Relaxed structures: Fd-3m Ge(100) on P63/mmc BaAgP(10-10)

5 cells of Ge(100) on 2 of BaAgP(10-10), with [031] along [0001]; the film is strained by +0.2% and −0.9% in the plane and +0.4% along its normal. The learned potential PET-MAD placed the film on the substrate, for up to three pairs of terminations. DFT then relaxed up to 6 Å on each side of the interface, with the rest of the substrate held and the rest of the film rigid, and the same atoms of each slab alone.

The strained slab of Fd-3m Ge(100) alone (Ge80H10), relaxed in r2SCAN+rVV10:
90
Lattice="0 8.8647 0 -8.9675 0 0 0 0 35.84" pbc="T T F"
Ge -5.22 6.841 6.722
Ge -1.228 7.601 6.724
Ge -3.649 3.631 7.009
Ge -6.366 0.12 7.473
Ge -0.102 5.516 7.54
Ge -8.688 0.019 8.277
Ge -4.875 1.898 8.294
Ge -1.546 3.681 8.3
Ge -6.732 5.6 8.297
Ge -3.228 7.25 8.253
Ge -0.506 1.915 9.679
Ge -5.936 3.699 9.675
Ge -3.985 0.145 9.786
Ge -2.445 5.506 9.795
Ge -7.688 7.257 9.878
Ge -7.709 2.807 11.142
Ge -2.256 1.075 11.203
Ge -4.179 4.55 11.197
Ge -0.578 6.349 11.198
Ge -5.835 8.158 11.198
Ge -6.805 1.042 12.612
Ge -3.218 2.814 12.612
Ge -8.598 4.587 12.612
Ge -5.011 6.36 12.612
Ge -1.424 8.133 12.612
Ge -8.598 0.156 14.026
Ge -5.011 1.929 14.026
Ge -1.424 3.701 14.026
Ge -6.805 5.474 14.026
Ge -3.218 7.247 14.026
Ge -4.115 0.155 15.452
Ge -0.528 1.928 15.452
Ge -5.908 3.701 15.452
Ge -2.321 5.474 15.452
Ge -7.702 7.247 15.452
Ge -2.321 1.042 16.866
Ge -7.701 2.815 16.866
Ge -4.114 4.588 16.866
Ge -0.527 6.361 16.866
Ge -5.908 8.134 16.866
Ge -6.805 1.042 18.292
Ge -3.218 2.814 18.292
Ge -8.598 4.587 18.292
Ge -5.011 6.36 18.292
Ge -1.424 8.133 18.292
Ge -8.598 0.156 19.706
Ge -5.011 1.929 19.706
Ge -1.424 3.701 19.706
Ge -6.805 5.474 19.706
Ge -3.218 7.247 19.706
Ge -4.115 0.155 21.132
Ge -0.528 1.928 21.132
Ge -5.908 3.701 21.132
Ge -2.321 5.474 21.132
Ge -7.702 7.247 21.132
Ge -2.321 1.042 22.546
Ge -7.701 2.815 22.546
Ge -4.114 4.588 22.546
Ge -0.527 6.361 22.546
Ge -5.908 8.134 22.546
Ge -6.8 1.044 23.973
Ge -3.213 2.817 23.973
Ge -8.594 4.59 23.973
Ge -5.007 6.362 23.973
Ge -1.42 8.135 23.973
Ge -8.592 0.154 25.392
Ge -5.005 1.927 25.392
Ge -1.418 3.7 25.392
Ge -6.798 5.473 25.392
Ge -3.211 7.246 25.392
Ge -4.107 0.155 26.811
Ge -0.52 1.928 26.811
Ge -5.9 3.701 26.811
Ge -2.313 5.474 26.811
Ge -7.694 7.247 26.811
Ge -2.315 1.048 28.186
Ge -7.695 2.82 28.186
Ge -4.108 4.593 28.186
Ge -0.521 6.366 28.186
Ge -5.902 8.139 28.186
H -6.424 0.347 29.124
H -7.189 1.752 29.139
H -2.837 2.12 29.124
H -3.602 3.525 29.139
H -8.218 3.893 29.124
H -0.015 5.298 29.139
H -4.631 5.666 29.124
H -5.396 7.071 29.139
H -1.044 7.439 29.124
H -1.809 8.844 29.139
